Relaxed structures from a DFT study of a free-standing (010) film of 10 cation layers cut from β (C2/m) Ga2O3; indexed on a 12.2 × 3.0 × 5.8 Å cell, with 2 NH3 taken up on each face per 69 Å² cell

They can include metastable forms, forms that only their symmetry keeps from distorting, and reference structures, such as a clean host or a free molecule. Many lattices were held, and may come from another functional. Learned potentials proposed many of the starting structures, and made any amorphous part.

A film (40 Ga, 12 H, 4 N and 60 O atoms), relaxed in r2SCAN+rVV10:
116
Lattice="5.8131 0 0 2.8975 11.8942 0 0 0 31.5" pbc="T T F"
H 2.458 0.803 7.016
H 6.254 11.294 6.976
N 2.921 0.093 7.577
H 3.663 7.27 7.64
O 4.165 8.097 7.674
H 5.294 5.628 8.056
H 3.188 9.302 8.292
H 6.897 5.905 8.454
O 5.724 1.909 8.734
Ga 4.118 1.121 8.837
O 2.883 5.819 8.839
N 5.918 6.006 8.764
O 2.99 10.16 8.773
Ga 4.673 10.989 8.827
O 2.68 2.321 8.9
Ga 5.475 7.925 9.025
O 6.002 9.713 8.975
Ga 2.91 4.068 9.317
Ga 1.076 1.94 10.2
O 4.251 0.02 10.342
Ga 7.398 9.986 10.31
O 1.529 0.067 10.358
Ga 5.766 4.997 10.429
Ga 2.85 6.897 10.385
O 7.159 7.976 10.382
O 1.441 3.893 10.518
O 4.243 4.006 10.602
O 4.424 7.833 10.565
O 2.745 9.986 11.85
Ga 4.31 1.051 11.891
O 5.934 1.919 11.886
O 5.93 9.833 11.912
Ga 4.363 10.867 11.862
O 2.782 2.097 12.005
O 2.828 5.938 11.978
O 5.857 5.949 11.992
Ga 5.713 7.87 12.017
Ga 3.007 4.02 12.131
O 4.303 0.036 13.435
Ga 1.353 1.883 13.401
Ga 7.356 10.015 13.401
O 4.401 11.853 13.414
O 1.582 3.888 13.518
Ga 5.83 4.896 13.51
Ga 2.899 7.02 13.479
O 4.502 7.916 13.522
O 7.135 8.026 13.451
O 4.237 3.996 13.581
O 5.971 1.955 14.938
O 2.755 9.94 14.92
Ga 4.362 10.827 14.94
Ga 4.354 1.083 14.956
O 2.771 2.07 15.003
O 5.87 5.921 15.035
O 2.86 5.995 15.015
Ga 5.716 7.847 15.039
O 5.947 9.838 14.965
Ga 2.998 4.061 15.074
Ga 7.353 10.008 16.426
O 4.318 0.048 16.485
Ga 1.361 1.9 16.461
O 1.592 3.891 16.535
Ga 2.896 7.031 16.544
O 7.127 8.017 16.496
O 4.412 11.868 16.464
O 4.212 3.993 16.579
Ga 5.82 4.88 16.559
O 4.513 7.903 16.561
O 2.78 9.944 17.919
Ga 4.358 1.073 18.02
O 5.96 1.969 17.978
O 2.78 2.079 18.048
O 5.938 9.836 17.982
Ga 4.374 10.844 17.99
Ga 3.001 4.068 18.098
O 5.859 5.907 18.085
O 2.846 5.984 18.065
Ga 5.71 7.831 18.099
Ga 7.364 9.968 19.368
O 1.503 0.002 19.507
Ga 1.359 1.923 19.483
O 7.138 8.045 19.495
O 7.185 11.887 19.522
O 1.576 3.886 19.588
O 4.204 4.04 19.649
Ga 5.822 4.92 19.638
Ga 2.854 6.999 19.608
O 4.477 7.867 19.613
O 5.883 1.887 20.935
O 2.787 9.954 20.897
O 5.798 9.841 20.981
Ga 4.31 0.951 21.115
O 2.805 2.03 21.118
O 5.886 6.015 21.141
Ga 4.311 10.945 21.071
Ga 3.044 4.04 21.19
O 2.795 5.968 21.157
Ga 5.434 7.887 21.298
Ga 7.267 10.016 22.182
Ga 1.122 1.979 22.475
O 1.649 3.767 22.524
O 7.038 8.269 22.598
N 1.565 0.059 22.735
O 4.45 4.214 22.726
Ga 6.133 5.043 22.672
Ga 2.662 7.069 22.662
O 7.241 11.767 22.661
O 4.27 7.856 22.765
H 5.441 11.853 23.046
H 4.648 3.356 23.208
H 3.838 11.577 23.444
O 5.626 2.151 23.826
H 5.123 1.324 23.86
N 7.278 6.042 23.922
H 1.9 5.348 24.524
H 6.816 6.752 24.482

A film (40 Ga, 12 H, 4 N and 60 O atoms), relaxed in r2SCAN+rVV10:
116
Lattice="5.8131 0 0 2.8975 11.8942 0 0 0 32.1" pbc="T T F"
H 3.948 3.87 6.982
H 4.891 2.868 7.917
N 4.383 3.764 7.892
H 5.028 4.558 8.051
O 5.957 8.711 8.072
H 5.61 9.629 8.167
O 5.298 11.36 8.279
O 5.281 0.975 8.437
H 7.821 9.639 8.463
Ga 3.613 11.624 8.925
Ga 3.596 0.616 9.048
O 2.794 5.774 9.238
O 5.777 5.754 9.215
N 2.646 9.94 9.21
H 3.334 9.191 9.309
O 2.536 2.137 9.393
Ga 5.738 7.534 9.393
Ga 3.104 3.985 9.454
Ga 2.857 6.839 10.67
O 4.42 7.892 10.747
O 1.204 0.072 10.763
Ga 5.823 4.876 10.786
O 7.107 7.979 10.775
O 6.958 11.823 10.794
O 4.28 3.859 10.944
Ga 7.427 9.955 10.908
Ga 1.49 1.933 10.99
O 1.565 3.867 10.952
O 5.911 9.801 12.248
Ga 4.368 10.864 12.223
Ga 4.382 1.025 12.251
O 5.83 5.922 12.331
O 2.857 5.982 12.328
Ga 5.644 7.832 12.32
O 2.801 2.031 12.424
O 5.949 1.967 12.37
Ga 3.015 4.064 12.408
O 2.781 9.915 12.366
O 4.325 0.016 13.818
Ga 2.871 7.033 13.836
O 7.094 8.019 13.83
O 4.408 11.827 13.811
Ga 1.36 1.87 13.895
O 1.588 3.884 13.887
O 4.212 3.993 13.908
Ga 5.818 4.881 13.854
O 4.479 7.926 13.851
Ga 7.353 9.992 13.876
Ga 4.344 1.054 15.347
Ga 4.351 10.802 15.346
O 5.956 1.936 15.379
O 2.76 2.046 15.384
Ga 2.977 4.076 15.391
O 5.853 5.917 15.381
O 2.843 6.015 15.381
Ga 5.701 7.837 15.361
O 5.946 9.829 15.359
O 2.747 9.908 15.379
O 4.304 0.024 16.881
Ga 1.368 1.867 16.883
O 1.582 3.896 16.883
O 4.199 4.01 16.896
Ga 5.813 4.888 16.915
Ga 2.886 7.033 16.923
O 4.491 7.927 16.88
O 7.103 8.007 16.903
Ga 7.346 9.996 16.893
O 4.396 11.82 16.885
Ga 4.345 1.063 18.408
O 5.955 1.942 18.369
O 2.762 2.057 18.376
Ga 2.979 4.078 18.38
O 5.83 5.925 18.443
Ga 5.694 7.84 18.388
O 5.949 9.819 18.427
O 2.749 9.91 18.406
Ga 4.357 10.801 18.427
O 2.823 6.015 18.462
O 1.549 3.905 19.841
O 4.314 0.023 19.937
Ga 1.35 1.863 19.874
O 4.204 3.999 19.91
O 4.444 7.921 19.885
Ga 7.375 10.006 19.914
O 4.378 11.836 19.943
Ga 5.787 4.912 20.004
O 7.117 8.043 20.023
Ga 2.853 6.985 20.051
O 2.777 2.075 21.292
O 5.874 2.057 21.306
Ga 2.856 4.005 21.287
Ga 5.574 7.881 21.376
Ga 4.323 1.094 21.46
O 3.083 5.891 21.53
O 6.11 5.999 21.465
O 5.923 9.87 21.485
O 2.778 9.975 21.494
Ga 4.354 10.97 21.594
Ga 7.31 10.172 22.836
Ga 1.101 2.011 22.905
O 1.807 3.798 22.861
O 1.507 0.193 23.011
O 4.718 7.864 23.003
N 4.207 0.143 23.139
Ga 6.553 5.288 23.185
Ga 3.789 6.31 23.269
H 3.21 0.246 23.421
H 4.814 0.639 23.817
O 4.889 4.96 23.823
H 6.057 8.624 23.938
O 6.985 8.929 24.085
N 2.067 6.337 24.189
O 5.74 2.148 24.304
H 5.318 3.021 24.346
H 7.59 7.328 24.304
H 2.152 5.929 25.118

A film (40 Ga, 12 H, 4 N and 60 O atoms), relaxed in r2SCAN+rVV10:
116
Lattice="5.8131 0 0 2.8975 11.8942 0 0 0 32.3" pbc="T T F"
H 4.752 8.022 7
N 4.319 8.127 7.911
H 3.81 9.023 7.937
O 2.741 3.178 8.094
H 3.673 7.334 8.071
H 3.09 2.26 8.188
O 3.403 0.532 8.3
H 0.88 2.252 8.481
O 3.42 10.915 8.458
Ga 5.088 0.266 8.944
Ga 5.105 11.274 9.068
N 6.055 1.951 9.228
O 2.923 6.136 9.234
H 5.367 2.699 9.327
O 5.906 6.118 9.255
Ga 2.963 4.357 9.412
O 6.166 9.755 9.411
Ga 5.598 7.907 9.472
Ga 5.844 5.053 10.688
O 1.744 0.068 10.814
O 1.594 3.912 10.796
O 4.281 4 10.766
Ga 2.878 7.016 10.804
O 7.498 11.818 10.781
Ga 1.274 1.936 10.926
O 4.42 8.034 10.96
O 7.136 8.024 10.969
Ga 7.212 9.958 11.011
Ga 4.334 1.026 12.24
O 2.791 2.091 12.27
Ga 3.056 4.061 12.339
O 5.842 5.913 12.343
Ga 4.319 10.865 12.271
O 5.921 1.975 12.383
O 2.87 5.972 12.351
Ga 5.684 7.831 12.425
O 2.752 9.923 12.391
O 5.9 9.86 12.442
O 4.293 0.058 13.825
O 1.604 3.876 13.848
O 4.376 11.87 13.841
Ga 1.351 1.897 13.89
O 4.221 3.975 13.87
Ga 5.829 4.867 13.853
Ga 2.881 7.017 13.872
O 4.485 7.908 13.923
O 7.11 8.011 13.907
Ga 7.344 10.018 13.92
Ga 4.35 1.076 15.36
O 5.954 1.97 15.387
O 2.76 2.06 15.372
Ga 2.994 4.065 15.374
O 5.858 5.896 15.391
O 2.848 5.992 15.407
Ga 5.716 7.83 15.409
O 5.947 9.842 15.409
O 2.748 9.944 15.407
Ga 4.36 10.827 15.369
O 4.306 0.045 16.894
Ga 1.361 1.883 16.891
O 1.591 3.895 16.891
O 4.206 3.997 16.893
Ga 5.817 4.88 16.931
Ga 2.893 7.023 16.94
O 4.496 7.917 16.913
O 7.115 8.007 16.928
Ga 7.349 10.012 16.926
O 4.4 11.843 16.909
Ga 4.34 1.07 18.428
O 5.944 1.962 18.378
O 2.756 2.064 18.394
Ga 2.989 4.071 18.381
Ga 5.707 7.844 18.41
O 2.763 9.922 18.43
Ga 4.372 10.814 18.447
O 5.834 5.923 18.459
O 2.836 6.005 18.475
O 5.96 9.823 18.452
O 4.328 0.026 19.95
Ga 1.329 1.884 19.875
O 1.545 3.913 19.859
O 4.21 3.976 19.909
O 4.463 7.922 19.917
Ga 5.777 4.918 20.029
O 7.147 8.038 20.03
Ga 7.412 10.009 19.961
O 4.385 11.861 19.957
Ga 2.877 6.973 20.06
O 2.781 2.078 21.331
O 5.879 2.087 21.34
Ga 2.857 4.011 21.289
Ga 5.63 7.883 21.375
Ga 4.336 1.069 21.496
O 3.143 5.871 21.519
O 6.1 6.016 21.486
O 2.824 9.948 21.534
O 5.95 9.86 21.504
Ga 4.387 11.001 21.612
Ga 1.244 1.96 22.828
O 1.811 3.808 22.889
Ga 7.319 10.304 22.888
O 1.552 0.171 23.045
H 3.91 8.647 22.973
O 4.383 0.189 23.066
N 4.598 7.898 23.072
Ga 6.564 5.328 23.232
Ga 3.631 6.214 23.356
O 4.879 4.969 23.843
H 5.236 8.199 23.82
O 1.945 6.48 24
H 7.447 8.208 24.112
H 5.132 1.387 24.23
O 7.098 9.125 24.207
N 5.777 2.181 24.389
H 5.268 3.076 24.363
H 6.211 2.075 25.3
